Relaxed structures from a DFT study of these cases:
- solid Hf(C6H10NO2)2(OtBu)2 (C6H10NO2 has SMILES CC([O-])=CC(=O)N(C)C); molecular crystal, 2 formula units per primitive cell, hypothetical packing copied from the Ti analogue
- gaseous Hf(C6H10NO2)2(OtBu)2 (C6H10NO2 has SMILES CC([O-])=CC(=O)N(C)C); 2 formula units per primitive cell, hypothetical packing copied from the Ti analogue

They can include metastable forms, forms that only their symmetry keeps from distorting, and reference structures, such as a clean host or a free molecule. Many lattices were held, and may come from another functional.

The crystal (HfC20H38N2O6), relaxed in rev-vdW-DF2 with the lattice free:
{"group": "C2/c", "cell": {"a": 9.561, "b": 15.448, "c": 16.978, "beta": 96.93}, "sites": [["C", "8f", 0.0363, 0.4688, 0.3903], ["C", "8f", 0.039, 0.1586, 0.4683], ["C", "8f", 0.1126, 0.212, 0.8498], ["C", "8f", 0.1338, 0.1153, 0.4132], ["C", "8f", 0.1469, 0.0183, 0.4312], ["C", "8f", 0.1647, 0.3791, 0.3054], ["C", "8f", 0.2206, 0.3417, 0.5777], ["C", "8f", 0.2258, 0.204, 0.796], ["C", "8f", 0.2289, 0.4665, 0.8245], ["C", "8f", 0.2344, 0.1305, 0.7499], ["H", "8f", 0.0022, 0.4063, 0.0908], ["H", "8f", 0.0275, 0.228, 0.4542], ["H", "8f", 0.0414, 0.1561, 0.8461], ["H", "8f", 0.0422, 0.0125, 0.9225], ["H", "8f", 0.0497, 0.2708, 0.8341], ["H", "8f", 0.0516, 0.4978, 0.6457], ["H", "8f", 0.0664, 0.1288, 0.0393], ["H", "8f", 0.0712, 0.4908, 0.9424], ["H", "8f", 0.084, 0.1517, 0.5309], ["H", "8f", 0.1547, 0.3705, 0.6198], ["H", "8f", 0.1578, 0.0219, 0.1758], ["H", "8f", 0.1606, 0.0782, 0.757], ["H", "8f", 0.1614, 0.2202, 0.9117], ["H", "8f", 0.1666, 0.3497, 0.517], ["H", "8f", 0.1864, 0.4398, 0.7661], ["H", "8f", 0.1924, 0.007, 0.4932], ["H", "8f", 0.2142, 0.0134, 0.8914], ["H", "8f", 0.2172, 0.4169, 0.8695], ["H", "8f", 0.2313, 0.2721, 0.5906], ["Hf", "4e", 0, 0.2071, 0.25], ["N", "8f", 0.1538, 0.4555, 0.3443], ["O", "8f", 0.0715, 0.1254, 0.3333], ["O", "8f", 0.0827, 0.3168, 0.3212], ["O", "8f", 0.1883, 0.2302, 0.2019]]}

A free molecule (20 C, 38 H, 1 Hf, 2 N and 6 O atoms), relaxed in rev-vdW-DF2:
67
pbc="F F F"
H -3.328 2.039 0.597
H 0.069 -0.961 -3.829
H -4.052 1.08 2.579
H -2.719 0.837 3.755
H -3.347 -0.549 2.853
H 2.283 -0.495 -4.333
H 3.415 -1.067 -3.065
H 3.026 0.655 -3.172
H 0.212 2.527 -2.215
H -0.398 4.21 -2.175
H -1.054 3.05 -3.371
H -3.089 3.806 -2.503
H -3.189 4.103 -0.748
H -3.807 2.573 -1.442
H -2.907 -1.635 -0.457
H -3.375 -2.963 -1.566
H -4.112 -1.341 -1.752
H -3.438 -1.647 -3.97
H -1.864 -2.432 -4.263
H -2.011 -0.649 -4.328
H 1.18 2.761 3.333
H 0.778 3.294 1.677
H 2.057 4.14 2.602
H 4.489 1.221 2.424
H 3.369 1.552 3.772
H 4.306 2.891 3.043
H 3.882 1.948 0.066
H 2.357 2.829 -0.223
H 3.713 3.644 0.618
H 2.233 -3.89 0.053
H 0.513 -3.721 -0.396
H 1.066 -5.173 0.495
H 1.712 -3.273 3.726
H 2.935 -3.637 2.48
H 1.779 -4.904 2.992
H -0.726 -2.992 3.064
H -0.731 -4.63 2.339
H -1.21 -3.208 1.36
O -0.155 1.483 -0.297
O -0.743 -1.185 -0.594
O -0.966 0.109 1.916
O 1.825 -0.393 -1.065
O 1.991 0.932 1.607
O 1.14 -1.968 1.498
C -2.345 1.577 0.637
C 0.209 -0.871 -2.755
C -1.365 1.908 -0.352
C -0.876 -1.167 -1.87
C -2.078 0.746 1.718
C 1.485 -0.55 -2.307
N -1.696 2.725 -1.397
N -2.11 -1.466 -2.378
C -3.124 0.527 2.779
C 2.606 -0.356 -3.294
C -0.675 3.154 -2.342
C -3.013 3.331 -1.517
C -3.186 -1.877 -1.488
C -2.357 -1.555 -3.809
C 1.601 3.159 2.396
C 3.772 1.951 2.829
C 3.183 2.686 0.49
C 1.201 -4.085 0.383
C 1.897 -3.827 2.793
C -0.526 -3.565 2.145
C 2.633 2.175 1.829
C 0.928 -3.353 1.704
Hf 0.727 -0.24 0.721
